Relaxed structures from a DFT study of these cases:
- tricarbonyl(trimethylenemethane)ruthenium adsorbed on a full inhibitor layer of butylphosphonic acid (bound by BuPO3H2 → PC4H10O3* + ½ H2; 5.7 per nm²) on bare Ru(0001)
- the reaction Ru(tmm)(CO)3 → Ru(tmm)(CO)2* + CO* (Ru(tmm)(CO)3 = tricarbonyl(trimethylenemethane)ruthenium) at a full inhibitor layer of butylphosphonic acid (bound by BuPO3H2 → PC4H10O3* + ½ H2; 5.7 per nm²) on bare Ru(0001)
- the reaction [C4H11O3P]* + Ru(tmm)(CO)3 → [C4H11O3P]Ru(tmm)(CO)2* + CO (Ru(tmm)(CO)3 = tricarbonyl(trimethylenemethane)ruthenium) at a full inhibitor layer of butylphosphonic acid (bound by BuPO3H2 → PC4H10O3* + ½ H2; 5.7 per nm²) on bare Ru(0001)
- the reaction Ru(tmm)(CO)3 → C7H5O3Ru* + H* (by C-H scission; Ru(tmm)(CO)3 = tricarbonyl(trimethylenemethane)ruthenium) at a full inhibitor layer of butylphosphonic acid (bound by BuPO3H2 → PC4H10O3* + ½ H2; 5.7 per nm²) on bare Ru(0001)
- tricarbonyl(trimethylenemethane)ruthenium adsorbed on a full inhibitor layer of butylphosphonic acid (bound by BuPO3H2 → PC4H10O3* + ½ H2; 5.7 per nm²), less one molecule per cell, on bare Ru(0001)
- the reaction Ru(tmm)(CO)3 → C7H5O3Ru* + H* (by C-H scission; Ru(tmm)(CO)3 = tricarbonyl(trimethylenemethane)ruthenium) at a full inhibitor layer of butylphosphonic acid (bound by BuPO3H2 → PC4H10O3* + ½ H2; 5.7 per nm²), less one molecule per cell, on bare Ru(0001)
- the reaction Ru(tmm)(CO)3 → Ru(tmm)(CO)2* + CO* (Ru(tmm)(CO)3 = tricarbonyl(trimethylenemethane)ruthenium) at a full inhibitor layer of butylphosphonic acid (bound by BuPO3H2 → PC4H10O3* + ½ H2; 5.7 per nm²), less one molecule per cell, on bare Ru(0001)
- the reaction [C4H11O3P]* + Ru(tmm)(CO)3 → [C4H11O3P]Ru(tmm)(CO)2* + CO (Ru(tmm)(CO)3 = tricarbonyl(trimethylenemethane)ruthenium) at a full inhibitor layer of butylphosphonic acid (bound by BuPO3H2 → PC4H10O3* + ½ H2; 5.7 per nm²), less one molecule per cell, on bare Ru(0001)

They can include metastable forms and reference structures, such as a clean host or a free molecule. Learned potentials proposed many of the starting structures, and made any amorphous part.

A slab (C43H96O30P9Ru101), relaxed in r2SCAN+rVV10 with the first 50 atoms held:
279
Lattice="13.485 0 0 -6.7425 11.6784 0 0 0 32.5" pbc="T T F"
Ru 0 1.557 6
Ru 2.697 1.557 6
Ru 5.394 1.557 6
Ru 8.091 1.557 6
Ru 10.788 1.557 6
Ru -1.349 3.893 6
Ru 1.348 3.893 6
Ru 4.045 3.893 6
Ru 6.742 3.893 6
Ru 9.439 3.893 6
Ru -2.697 6.229 6
Ru 0 6.229 6
Ru 2.697 6.229 6
Ru 5.394 6.229 6
Ru 8.091 6.229 6
Ru -4.046 8.564 6
Ru -1.349 8.564 6
Ru 1.348 8.564 6
Ru 4.045 8.564 6
Ru 6.742 8.564 6
Ru -5.394 10.9 6
Ru -2.697 10.9 6
Ru 0 10.9 6
Ru 2.697 10.9 6
Ru 5.394 10.9 6
Ru 1.348 0.779 8.126
Ru 4.045 0.779 8.126
Ru 6.742 0.779 8.126
Ru 9.439 0.779 8.126
Ru 12.136 0.779 8.126
Ru 0 3.114 8.126
Ru 2.697 3.114 8.126
Ru 5.394 3.114 8.126
Ru 8.091 3.114 8.126
Ru 10.788 3.114 8.126
Ru -1.349 5.45 8.126
Ru 1.348 5.45 8.126
Ru 4.045 5.45 8.126
Ru 6.742 5.45 8.126
Ru 9.439 5.45 8.126
Ru -2.697 7.786 8.126
Ru 0 7.786 8.126
Ru 2.697 7.786 8.126
Ru 5.394 7.786 8.126
Ru 8.091 7.786 8.126
Ru -4.046 10.121 8.126
Ru -1.349 10.121 8.126
Ru 1.348 10.121 8.126
Ru 4.045 10.121 8.126
Ru 6.742 10.121 8.126
Ru 2.702 1.559 10.249
Ru 5.399 1.553 10.243
Ru 10.786 1.555 10.243
Ru 5.393 6.231 10.249
Ru 0.002 1.564 10.255
Ru 8.09 1.56 10.258
Ru -1.349 3.889 10.267
Ru 1.343 3.899 10.263
Ru 4.04 3.898 10.251
Ru 6.753 3.892 10.254
Ru 9.428 3.892 10.271
Ru -2.701 6.225 10.265
Ru 0 6.225 10.265
Ru 2.689 6.233 10.267
Ru 8.092 6.232 10.255
Ru -4.048 8.561 10.256
Ru -1.345 8.563 10.255
Ru 1.351 8.56 10.267
Ru 4.045 8.564 10.26
Ru 6.742 8.568 10.259
Ru -5.394 10.896 10.26
Ru -2.69 10.895 10.254
Ru 0.009 10.895 10.258
Ru 2.705 10.886 10.258
Ru 5.397 10.896 10.262
Ru 1.364 0.786 12.281
Ru 4.062 0.782 12.27
Ru 6.732 0.767 12.284
Ru 9.435 0.75 12.264
Ru 12.129 0.797 12.269
Ru -0.001 3.111 12.313
Ru 2.691 3.113 12.278
Ru 5.387 3.11 12.256
Ru 8.075 3.087 12.33
Ru 10.771 3.095 12.288
Ru -1.363 5.445 12.302
Ru 6.738 5.444 12.274
Ru 1.349 5.464 12.311
Ru 4.046 5.468 12.292
Ru 9.423 5.456 12.301
Ru -2.692 7.785 12.282
Ru -0.003 7.772 12.287
Ru 2.719 7.803 12.318
Ru 5.398 7.783 12.255
Ru 8.077 7.794 12.297
Ru -4.034 10.122 12.282
Ru -1.316 10.126 12.292
Ru 1.374 10.105 12.286
Ru 4.066 10.095 12.322
Ru 6.75 10.125 12.314
O 9.3 0.599 14.312
O 12.054 0.795 14.316
O 4.059 0.792 14.38
O 2.635 3.132 14.407
O 10.681 3.096 14.374
O 5.205 3.217 14.441
O 6.649 5.274 14.351
O 9.453 5.396 14.44
O -0.155 7.697 14.374
O 8.155 7.928 14.386
O -3.923 10.195 14.442
O 1.53 0.622 14.519
O 7.988 2.827 14.526
O 0.091 3.259 14.496
O 1.387 5.384 14.453
O 4.121 5.494 14.541
O -2.605 8.025 14.513
O -1.131 10.086 14.465
O 4.304 10.06 14.483
O 6.774 0.694 14.567
H 4.258 2.919 14.581
O 3.048 7.744 14.578
H -3.303 8.742 14.613
O 6.739 10.429 14.561
H -5.926 11.468 14.585
H -0.835 4.457 14.65
O -1.533 5.217 14.654
H 3.454 6.822 14.718
H -0.161 11.414 14.762
P 1.423 3.917 14.913
P 5.377 4.74 14.947
P 5.352 11.083 14.908
P -3.818 11.642 14.916
P 8.179 1.39 14.95
P 10.552 4.483 14.951
P -1.17 8.645 14.951
H 5.517 8.514 15.073
O 1.56 9.606 15.486
H 8.223 5.785 15.6
H 1.206 6.541 15.613
O 5.899 7.79 15.621
P 7.48 7.731 15.686
P 2.286 8.37 15.835
O 7.843 6.349 16.334
O 1.464 7.131 16.381
H 12.329 1.767 16.451
C 8.531 1.163 16.705
C 1.534 3.908 16.714
H 6.64 4.203 16.748
C 10.317 4.298 16.726
C 5.577 4.452 16.708
H 7.704 9.853 16.664
C 5.258 11.348 16.699
C -3.76 11.636 16.715
H 8.562 0.072 16.811
H 9.574 1.498 16.751
H 3.442 2.064 16.817
H 9.274 3.968 16.814
C -1.255 8.582 16.753
H 5.048 3.518 16.921
H -4.377 8.832 16.918
H 4.258 9.156 16.935
H 4.188 11.347 16.93
H 1.686 2.867 17.007
H 10.93 3.45 17.045
H 2.444 4.463 16.965
H -2.307 8.389 16.991
C 8.015 8.855 16.961
H -3.28 10.708 17.034
H 0.224 0.943 17.115
H 0.054 5.438 17.061
H -0.704 7.689 17.053
H -4.797 11.567 17.052
C 12.616 0.991 17.167
H -0.523 3.796 17.239
C 3.404 8.559 17.227
H 5.694 10.494 17.225
H -1.257 10.699 17.192
H -3.512 6.354 17.274
H 4.733 1.035 17.365
C 3.645 1.154 17.385
H 0.297 9.94 17.367
C 0.32 4.456 17.452
H 5.514 6.485 17.466
H 3.769 7.561 17.467
C -0.767 9.788 17.547
H 7.539 2.852 17.632
C -2.921 5.504 17.621
H -1.874 5.803 17.558
C 7.739 1.801 17.842
C 5.257 5.478 17.786
H 6.765 1.314 17.947
H 4.179 5.475 17.983
H 2.554 10.238 18.285
C 7.541 8.508 18.369
H 6.448 8.595 18.426
C 2.708 9.165 18.447
H 11.069 1.365 18.579
C 12.16 1.368 18.575
H 7.778 7.465 18.599
H 1.712 8.728 18.576
C 3.14 1.301 18.817
H 2.051 1.437 18.785
H -1.023 2.395 18.798
H 2.334 5.771 18.83
H 7.084 5.307 18.865
H 9.445 2.29 19.027
C 0.53 4.559 18.965
C -1.041 9.584 19.031
C 8.529 1.704 19.148
H 3.596 3.403 19.069
H 9.149 4.939 19.137
C 6.02 5.127 19.058
C 10.214 5.19 19.069
H 0.875 6.687 19.141
H -5.501 10.461 19.142
H 5.926 4.056 19.238
H -2.109 9.383 19.179
H 8.853 0.667 19.289
H 0.979 3.628 19.334
H -4.211 9.305 19.346
H 3.304 0.359 19.353
H 10.753 4.287 19.378
C 1.387 5.751 19.372
H -0.525 8.677 19.369
C -5.3 9.42 19.406
H -0.446 4.641 19.456
H 5.68 11.09 19.49
C 3.774 2.451 19.577
H 4.539 9.268 19.566
H -1.16 11.666 19.597
C 12.65 0.46 19.694
H 4.855 2.314 19.654
H -3.499 7.236 19.744
C 3.506 8.939 19.724
H 0.245 0.545 19.833
H 0.448 10.967 19.769
H 3.558 7.862 19.912
C -0.618 10.763 19.887
C -2.942 6.335 20.012
H -1.879 6.588 19.96
H 5.677 6.964 20.164
H 7.604 3.262 20.341
C 5.572 5.885 20.296
C 7.814 2.193 20.398
H 1.616 5.74 20.44
H 4.523 5.676 20.522
H 12.174 0.719 20.643
H 6.869 1.672 20.558
H 3.378 2.536 20.59
C 7.716 9.142 20.825
H 2.906 10.73 20.791
H 6.637 9.288 20.918
C 2.918 9.646 20.935
H -0.808 10.584 20.948
H -3.18 6.094 21.052
H 7.936 8.111 21.115
H 1.889 9.323 21.115
H 6.163 5.599 21.17
H 8.436 2.029 21.282
O 11.512 3.222 21.534
H -5.281 9.805 21.543
H 3.497 9.438 21.838
O -0.275 7.636 21.914
C -1.335 3.905 22.194
C -0.293 6.617 22.433
O 2.459 3.987 22.654
C 1.408 4.359 22.911
Ru -0.329 4.977 23.419
H 10.577 4.872 24.644
C -2.046 5.517 24.757
H -2.248 6.58 24.801
H -1.44 2.937 25.081
C -0.61 3.625 25.184
C -0.887 5.008 25.422
C 0.256 5.867 25.39
H 0.106 6.938 25.45
H 0.313 3.205 25.564
H 1.198 5.496 25.775

A slab (C43H96O30P9Ru101), relaxed in r2SCAN+rVV10 with the first 50 atoms held:
279
Lattice="13.485 0 0 -6.7425 11.6784 0 0 0 32.5" pbc="T T F"
Ru 0 1.557 6
Ru 2.697 1.557 6
Ru 5.394 1.557 6
Ru 8.091 1.557 6
Ru 10.788 1.557 6
Ru -1.349 3.893 6
Ru 1.348 3.893 6
Ru 4.045 3.893 6
Ru 6.742 3.893 6
Ru 9.439 3.893 6
Ru -2.697 6.229 6
Ru 0 6.229 6
Ru 2.697 6.229 6
Ru 5.394 6.229 6
Ru 8.091 6.229 6
Ru -4.046 8.564 6
Ru -1.349 8.564 6
Ru 1.348 8.564 6
Ru 4.045 8.564 6
Ru 6.742 8.564 6
Ru -5.394 10.9 6
Ru -2.697 10.9 6
Ru 0 10.9 6
Ru 2.697 10.9 6
Ru 5.394 10.9 6
Ru 1.348 0.779 8.126
Ru 4.045 0.779 8.126
Ru 6.742 0.779 8.126
Ru 9.439 0.779 8.126
Ru 12.136 0.779 8.126
Ru 0 3.114 8.126
Ru 2.697 3.114 8.126
Ru 5.394 3.114 8.126
Ru 8.091 3.114 8.126
Ru 10.788 3.114 8.126
Ru -1.349 5.45 8.126
Ru 1.348 5.45 8.126
Ru 4.045 5.45 8.126
Ru 6.742 5.45 8.126
Ru 9.439 5.45 8.126
Ru -2.697 7.786 8.126
Ru 0 7.786 8.126
Ru 2.697 7.786 8.126
Ru 5.394 7.786 8.126
Ru 8.091 7.786 8.126
Ru -4.046 10.121 8.126
Ru -1.349 10.121 8.126
Ru 1.348 10.121 8.126
Ru 4.045 10.121 8.126
Ru 6.742 10.121 8.126
Ru 2.697 1.558 10.248
Ru 5.399 1.555 10.239
Ru 10.786 1.555 10.243
Ru 0.003 1.563 10.257
Ru 8.091 1.561 10.257
Ru -1.348 3.89 10.267
Ru 1.343 3.901 10.264
Ru 4.041 3.899 10.251
Ru 6.753 3.893 10.255
Ru 9.429 3.892 10.27
Ru -2.7 6.225 10.265
Ru 0.002 6.226 10.267
Ru 2.689 6.233 10.271
Ru 5.393 6.23 10.25
Ru 8.092 6.233 10.257
Ru -4.049 8.56 10.255
Ru -1.345 8.563 10.257
Ru 1.351 8.56 10.267
Ru 4.044 8.562 10.261
Ru 6.741 8.565 10.257
Ru -5.395 10.899 10.259
Ru -2.69 10.893 10.252
Ru 0.009 10.895 10.257
Ru 2.705 10.887 10.258
Ru 5.394 10.897 10.261
Ru 1.362 0.782 12.294
Ru 4.061 0.78 12.259
Ru 6.731 0.769 12.278
Ru 9.436 0.75 12.265
Ru 12.128 0.796 12.268
Ru 0.001 3.111 12.313
Ru 2.692 3.113 12.274
Ru 5.388 3.111 12.256
Ru 8.078 3.088 12.331
Ru 10.773 3.097 12.284
Ru -1.359 5.448 12.302
Ru 6.74 5.445 12.281
Ru 1.35 5.465 12.32
Ru 4.048 5.469 12.297
Ru 9.426 5.458 12.299
Ru -2.692 7.788 12.282
Ru -0.001 7.775 12.289
Ru 2.717 7.805 12.323
Ru 5.397 7.782 12.255
Ru 8.074 7.793 12.301
Ru -4.038 10.122 12.277
Ru -1.316 10.127 12.296
Ru 1.373 10.107 12.283
Ru 4.065 10.094 12.323
Ru 6.742 10.117 12.302
O 9.3 0.597 14.32
O 4.061 0.774 14.337
O 12.048 0.808 14.325
O 2.65 3.132 14.394
O 10.692 3.105 14.364
O 5.21 3.221 14.436
O 6.662 5.273 14.368
O 9.471 5.408 14.43
O -0.148 7.707 14.376
O 8.13 7.931 14.397
O -3.939 10.201 14.418
O 1.519 0.632 14.49
O 6.769 0.698 14.533
O 7.996 2.827 14.53
O 0.098 3.252 14.49
O 1.393 5.373 14.478
O 4.133 5.501 14.547
O -2.609 8.051 14.49
O -1.127 10.094 14.5
O 4.305 10.061 14.505
H 4.259 2.927 14.573
O 3.012 7.743 14.597
H -3.29 8.795 14.586
O 6.716 10.437 14.605
H -6.06 11.243 14.598
H -0.82 4.464 14.655
O -1.519 5.223 14.66
H 3.429 6.825 14.728
H -0.188 11.421 14.743
P 8.17 1.386 14.946
P 1.433 3.899 14.916
P 10.564 4.491 14.945
P 5.302 11.116 14.942
P -3.859 11.669 14.875
P 5.384 4.741 14.956
P -1.17 8.645 14.961
H 5.506 8.457 15.112
H 8.223 5.775 15.615
O 1.539 9.597 15.56
H 1.205 6.517 15.659
P 7.49 7.722 15.713
O 5.907 7.768 15.685
P 2.27 8.354 15.874
H 12.117 1.816 16.442
O 7.871 6.344 16.357
O 1.452 7.115 16.426
H 4.991 0.834 16.722
C 8.436 1.102 16.704
C 1.557 3.836 16.715
H 9.224 3.966 16.71
C 10.276 4.274 16.704
C 5.541 4.415 16.719
C -1.327 8.457 16.749
H 7.759 9.861 16.673
C 5.205 11.387 16.734
C -3.706 11.661 16.675
H 8.305 0.014 16.788
H 9.511 1.281 16.815
H 6.585 4.102 16.804
H 3.716 2.007 16.935
H 4.953 3.506 16.871
H -0.954 7.448 16.941
H -2.407 8.407 16.921
H 4.232 9.208 16.882
H 1.728 2.786 16.971
H 10.841 3.397 17.027
H 2.466 4.39 16.972
H -4.357 8.803 16.953
C 8.036 8.854 16.979
H -3.374 10.661 16.965
H 4.141 11.291 16.972
H 2.043 0.123 17.111
C 4.03 0.998 17.219
H 0.055 1.123 17.162
C 12.444 1.086 17.187
H -0.523 3.776 17.18
H 0.141 5.396 17.168
H -3.372 6.364 17.24
C 3.443 8.545 17.215
H 5.718 10.575 17.257
H 3.901 7.573 17.392
C 0.346 4.368 17.473
H 6.612 1.851 17.609
H 0.353 9.511 17.598
H -1.126 10.436 17.594
C -3.008 5.432 17.675
H 5.764 6.324 17.716
C 7.684 1.83 17.81
C 5.201 5.398 17.827
H 4.139 5.66 17.782
C -0.721 9.43 17.751
H 8.008 2.874 17.859
H -1.942 5.569 17.874
H 2.409 10.079 18.331
C 7.533 8.537 18.384
H 6.438 8.588 18.409
C 2.814 9.075 18.502
H 10.843 1.308 18.592
C 11.926 1.463 18.577
C 4.164 0.892 18.733
H -1.414 2.535 18.743
H 7.798 7.509 18.652
H 8.662 5.159 18.771
H 1.968 8.445 18.801
C 0.505 4.327 18.993
C 9.738 5.15 18.978
H -2.479 11.513 19.001
H 7.482 0.171 19.147
H 5.089 1.375 19.055
H 6.563 4.415 19.149
H 2.606 4.857 19.143
H -5.618 10.53 19.114
H 9.028 0.973 19.248
H 2.046 1.078 19.152
C 7.952 1.158 19.157
C 5.523 4.756 19.174
H 1.514 6.238 19.179
C -1.037 8.933 19.161
H 0.665 3.293 19.319
H 4.919 3.848 19.292
H 9.978 4.133 19.308
H -0.636 7.915 19.262
H -2.124 8.827 19.263
H 4.691 9.718 19.286
H 2.947 2.576 19.353
H -4.278 9.444 19.383
C -5.372 9.505 19.41
C 2.995 1.494 19.494
H -0.44 4.648 19.452
C 1.638 5.204 19.51
C 3.838 9.123 19.627
H 5.771 11.302 19.578
C 12.557 0.701 19.734
H -3.694 7.157 19.8
H 4.226 8.115 19.798
H 0.123 0.971 19.86
C -3.423 6.138 20.087
H 0.58 9.885 20.246
H -2.352 6.143 20.306
H 5.942 6.565 20.289
C -0.506 9.794 20.297
H -0.922 10.803 20.269
C 7.495 1.947 20.376
H 6.419 2.129 20.369
H 7.993 2.918 20.421
C 5.324 5.668 20.374
H 4.283 5.986 20.466
H 3.07 1.302 20.565
H 1.687 5.195 20.601
H 12.048 0.912 20.676
C 7.615 9.241 20.824
H 2.916 10.712 20.78
H 6.525 9.304 20.873
C 3.304 9.7 20.929
H 9.529 5.898 21.011
H 7.903 8.242 21.159
H 7.734 1.41 21.297
H 5.598 5.16 21.302
H 2.492 9.087 21.328
H -0.755 9.356 21.265
O 10.527 2.946 21.422
H -5.461 9.965 21.532
H 4.086 9.753 21.691
O -0.254 6.804 21.931
C 11.333 3.422 22.081
O 1.546 2.563 22.273
C -0.488 5.788 22.404
C 0.638 3.163 22.622
Ru -0.862 4.138 23.295
H 10.167 4.535 24.697
C -2.323 4.952 24.788
H 11.16 2.286 24.899
H -2.266 6.026 24.914
C -1.352 2.753 24.985
H -0.534 2.102 25.267
C -1.281 4.138 25.331
C 0.029 4.71 25.269
H 0.139 5.778 25.409
H 0.877 4.102 25.559

A slab (C39H86O27P8Ru101), relaxed in r2SCAN+rVV10 with the first 50 atoms held:
261
Lattice="13.485 0 0 -6.7425 11.6784 0 0 0 32.5" pbc="T T F"
Ru 0 1.557 6
Ru 2.697 1.557 6
Ru 5.394 1.557 6
Ru 8.091 1.557 6
Ru 10.788 1.557 6
Ru -1.349 3.893 6
Ru 1.348 3.893 6
Ru 4.045 3.893 6
Ru 6.742 3.893 6
Ru 9.439 3.893 6
Ru -2.697 6.229 6
Ru 0 6.229 6
Ru 2.697 6.229 6
Ru 5.394 6.229 6
Ru 8.091 6.229 6
Ru -4.046 8.564 6
Ru -1.349 8.564 6
Ru 1.348 8.564 6
Ru 4.045 8.564 6
Ru 6.742 8.564 6
Ru -5.394 10.9 6
Ru -2.697 10.9 6
Ru 0 10.9 6
Ru 2.697 10.9 6
Ru 5.394 10.9 6
Ru 1.348 0.779 8.126
Ru 4.045 0.779 8.126
Ru 6.742 0.779 8.126
Ru 9.439 0.779 8.126
Ru 12.136 0.779 8.126
Ru 0 3.114 8.126
Ru 2.697 3.114 8.126
Ru 5.394 3.114 8.126
Ru 8.091 3.114 8.126
Ru 10.788 3.114 8.126
Ru -1.349 5.45 8.126
Ru 1.348 5.45 8.126
Ru 4.045 5.45 8.126
Ru 6.742 5.45 8.126
Ru 9.439 5.45 8.126
Ru -2.697 7.786 8.126
Ru 0 7.786 8.126
Ru 2.697 7.786 8.126
Ru 5.394 7.786 8.126
Ru 8.091 7.786 8.126
Ru -4.046 10.121 8.126
Ru -1.349 10.121 8.126
Ru 1.348 10.121 8.126
Ru 4.045 10.121 8.126
Ru 6.742 10.121 8.126
Ru 5.403 1.556 10.248
Ru 10.777 1.552 10.244
Ru 0.001 6.225 10.239
Ru 0.004 1.564 10.253
Ru 2.7 1.56 10.252
Ru 8.1 1.559 10.264
Ru -1.354 3.89 10.259
Ru 1.342 3.898 10.256
Ru 4.045 3.896 10.254
Ru 6.751 3.896 10.264
Ru 9.433 3.896 10.261
Ru -2.704 6.219 10.253
Ru 2.696 6.227 10.255
Ru 5.4 6.232 10.252
Ru 8.09 6.231 10.254
Ru -4.055 8.563 10.261
Ru -1.351 8.561 10.251
Ru 1.349 8.562 10.272
Ru 4.048 8.574 10.254
Ru 6.742 8.568 10.264
Ru -5.396 10.899 10.266
Ru -2.693 10.894 10.256
Ru 0.017 10.884 10.268
Ru 2.696 10.891 10.285
Ru 5.394 10.9 10.265
Ru 1.369 0.792 12.296
Ru 4.069 0.782 12.272
Ru 6.746 0.752 12.267
Ru 9.433 0.778 12.323
Ru 12.122 0.823 12.262
Ru -0.021 3.126 12.305
Ru 2.685 3.122 12.279
Ru 5.385 3.114 12.274
Ru 8.096 3.124 12.318
Ru 10.769 3.147 12.276
Ru -1.387 5.427 12.272
Ru 9.465 5.429 12.276
Ru 1.338 5.468 12.296
Ru 4.051 5.463 12.289
Ru 6.755 5.451 12.315
Ru -0.033 7.744 12.278
Ru -2.725 7.754 12.279
Ru 2.739 7.786 12.281
Ru 5.4 7.795 12.253
Ru 8.074 7.786 12.317
Ru -4.041 10.127 12.294
Ru -1.329 10.105 12.288
Ru 4.076 10.122 12.328
Ru 6.74 10.129 12.314
Ru 1.364 10.061 12.361
O 12.002 0.956 14.318
O 4.132 0.769 14.413
O 7.995 2.992 14.449
O 0.037 3.23 14.41
O 2.592 3.197 14.404
O 1.319 5.408 14.426
O -0.388 7.525 14.351
O 8.09 7.936 14.444
O -1.261 9.974 14.392
O -3.957 10.227 14.446
O 1.582 0.702 14.489
O 6.768 0.72 14.455
O 9.248 0.76 14.478
O 5.114 3.236 14.516
O 6.631 5.265 14.489
O 3.217 7.798 14.465
O -2.783 7.933 14.535
O 4.288 10.21 14.52
H 4.106 3.045 14.578
O 4.098 5.525 14.551
H -3.479 8.64 14.627
O 1.479 9.57 14.644
H -6.067 11.359 14.634
H 5.827 0.899 14.718
H 3.552 6.855 14.697
O 6.688 10.582 14.675
P 2.905 0.004 14.908
P 8.062 1.565 14.939
P 1.308 3.93 14.87
P -1.337 8.56 14.908
P 5.313 4.748 15.02
H 5.531 8.588 15.044
P 5.274 11.274 14.965
H 1.223 6.63 15.441
P 2.207 8.545 15.444
H 7.538 5.716 15.709
O 5.862 7.928 15.691
P 7.444 7.781 15.767
O 1.46 7.343 16.122
O 7.725 6.388 16.432
H -0.999 1.977 16.456
C 7.925 1.603 16.729
C 1.393 3.918 16.667
C -1.331 8.62 16.713
H 7.758 9.896 16.666
C 5.135 11.621 16.737
C -3.783 11.677 16.713
C 5.368 4.531 16.812
H 4.079 9.097 16.768
H 2.841 10.33 16.774
H -1.165 10.767 16.824
H 10.806 0.11 16.88
H 3.309 2.117 16.868
H 8.43 3.688 16.869
H 2.381 4.325 16.911
C 3.008 9.259 16.886
H 6.859 1.715 16.965
H 1.395 2.869 16.973
H 4.801 3.617 17.009
H 6.411 4.279 17.029
H -2.375 8.521 17.026
C 7.998 8.9 17.03
H -3.297 10.755 17.037
H -4.821 11.606 17.046
H 8.231 0.629 17.126
H 9.778 2.633 17.149
H 0.224 5.696 17.06
H -0.816 7.73 17.082
H -4.399 8.817 17.081
H 0.334 9.945 17.085
C 12.608 1.199 17.215
H 0.201 1.012 17.282
H 4.695 1.139 17.29
H -0.651 4.203 17.3
H 5.094 6.628 17.333
C -0.733 9.89 17.313
H 5.399 10.736 17.324
C 3.605 1.201 17.385
C 8.71 2.75 17.358
C 0.324 4.68 17.441
C 4.893 5.642 17.751
H 3.805 5.578 17.863
H 6.281 8.668 18.312
C 2.578 8.796 18.276
H 2.848 7.747 18.426
C 7.375 8.65 18.399
H 1.493 8.845 18.394
H 10.984 1.728 18.509
C 12.077 1.692 18.565
H -1.083 2.724 18.72
H 7.64 7.65 18.752
C -0.963 9.958 18.819
H 2.108 1.344 18.908
C 3.202 1.275 18.854
C 8.456 2.858 18.855
C 0.693 4.739 18.92
H 8.861 4.981 18.936
H 6.038 0.421 19.03
H 7.373 2.921 19.02
H 1.677 5.216 19.013
H 6.628 5.754 18.994
H -2.044 9.959 19.014
H -5.905 10.69 19.031
H 3.523 3.394 19.146
C 5.566 5.516 19.115
H 3.06 10.723 19.101
O -3.203 7.245 19.229
H 4.336 9.545 19.248
H 0.817 3.72 19.309
H -0.58 9.042 19.289
C 3.25 9.667 19.333
H 0.76 11.17 19.327
H 3.467 0.333 19.35
H 8.781 1.939 19.358
H 10.224 3.978 19.422
H 5.527 4.476 19.448
H -0.382 6.542 19.434
C 7.816 9.694 19.416
C 9.136 4.07 19.473
H -4.577 9.663 19.513
C -0.324 11.175 19.47
C 3.819 2.444 19.599
H 4.91 2.388 19.578
H -1.312 5.066 19.679
H 5.438 11.5 19.67
C 12.476 0.866 19.778
C -0.313 5.501 19.764
H 0.072 0.891 19.939
H 4.954 7.454 19.869
C 4.938 6.406 20.173
H 3.893 6.129 20.342
C -3.009 7.419 20.343
H 8.853 4.193 20.521
H -0.52 11.213 20.544
H 3.509 2.465 20.646
H 12 1.248 20.684
H 6.075 9.525 20.698
H -0.036 5.502 20.82
C 2.798 9.368 20.752
C 7.164 9.491 20.775
H 1.734 9.578 20.87
H 2.952 8.318 21.007
H 5.46 6.332 21.13
H 7.434 8.517 21.188
H 3.34 9.975 21.481
H 7.47 10.259 21.488
H 10.351 4.875 22.116
H 8.282 6.23 22.149
Ru -2.755 7.698 22.219
C -0.857 7.902 22.225
C -3.152 9.569 22.179
O -3.366 10.694 22.17
O 0.282 7.972 22.307
C -2.719 5.55 22.853
C 8.751 6.876 22.882
H -1.78 5.247 23.3
H 8.108 7.608 23.354
C -3.598 6.391 23.602
C -2.949 7.363 24.426
H -2.02 7.095 24.914
H -3.553 8.108 24.928
